Relaxed crystal structures

Fe5Ni7 (P4/mmm), relaxed in r2SCAN:
{"group": "P4/mmm", "cell": {"a": 2.5, "c": 21.203}, "sites": [["Ni", "1a", 0, 0, 0], ["Ni", "2h", 0.5, 0.5, 0.0808], ["Fe", "2g", 0, 0, 0.1652], ["Ni", "2h", 0.5, 0.5, 0.2486], ["Fe", "2g", 0, 0, 0.3324], ["Ni", "2h", 0.5, 0.5, 0.4163], ["Fe", "1b", 0, 0, 0.5]]}
